Relaxed structures: MnGaSe2I

In MnGaSe2I, every Se atom was replaced by S or Te. Each began in the structure of MnGaSe2I, and the atoms and the lattice relaxed within its symmetry.

MnGaSe2I (P2/m), spin-polarized, unstable to distortion according to a learned potential, relaxed in r2SCAN (VASP):
{"group": "P2/m", "cell": {"a": 4.633, "b": 3.731, "c": 8.036, "beta": 100.54}, "sites": [["Ga", "1g", 0.5, 0, 0.5], ["I", "1a", 0, 0, 0], ["Mn", "1e", 0.5, 0.5, 0], ["Se", "2n", 0.3579, 0.5, 0.6773]]}

MnGaSe2I (P2/m), spin-polarized, unstable to distortion according to a learned potential, relaxed in PBEsol (GPAW):
{"group": "P2/m", "cell": {"a": 4.475, "b": 3.703, "c": 7.881, "beta": 100.8}, "sites": [["Ga", "1g", 0.5, 0, 0.5], ["I", "1a", 0, 0, 0], ["Mn", "1e", 0.5, 0.5, 0], ["Se", "2n", 0.3446, 0.5, 0.6799]]}

MnGaS2I (P2/m), spin-polarized, unstable to distortion according to a learned potential, relaxed in PBEsol (GPAW):
{"group": "P2/m", "cell": {"a": 4.712, "b": 3.541, "c": 7.26, "beta": 104.23}, "sites": [["Ga", "1g", 0.5, 0, 0.5], ["I", "1a", 0, 0, 0], ["Mn", "1e", 0.5, 0.5, 0], ["S", "2n", 0.3415, 0.5, 0.6701]]}

MnGaTe2I (P2/m), spin-polarized, unstable to distortion according to a learned potential, relaxed in PBEsol (GPAW) (doubtful: it relaxed to a cell whose proportions differ from the given one's by over 8%):
{"group": "P2/m", "cell": {"a": 4.317, "b": 3.948, "c": 8.598, "beta": 99.34}, "sites": [["Ga", "1g", 0.5, 0, 0.5], ["I", "1a", 0, 0, 0], ["Mn", "1e", 0.5, 0.5, 0], ["Te", "2n", 0.3299, 0.5, 0.6866]]}

MnGaS2I (P2/m), held on the lattice of MnGaSe2I, spin-polarized, relaxed in r2SCAN (VASP):
{"group": "P2/m", "cell": {"a": 4.631, "b": 3.731, "c": 8.036, "beta": 100.54}, "sites": [["Ga", "1g", 0.5, 0, 0.5], ["I", "1a", 0, 0, 0], ["Mn", "1e", 0.5, 0.5, 0], ["S", "2n", 0.4099, 0.5, 0.6803]]}

MnGaS2I (P2/m), held on the lattice of MnGaSe2I, spin-polarized, relaxed in PBEsol (GPAW):
{"group": "P2/m", "cell": {"a": 4.475, "b": 3.703, "c": 7.881, "beta": 100.8}, "sites": [["Ga", "1g", 0.5, 0, 0.5], ["I", "1a", 0, 0, 0], ["Mn", "1e", 0.5, 0.5, 0], ["S", "2n", 0.4028, 0.5, 0.684]]}
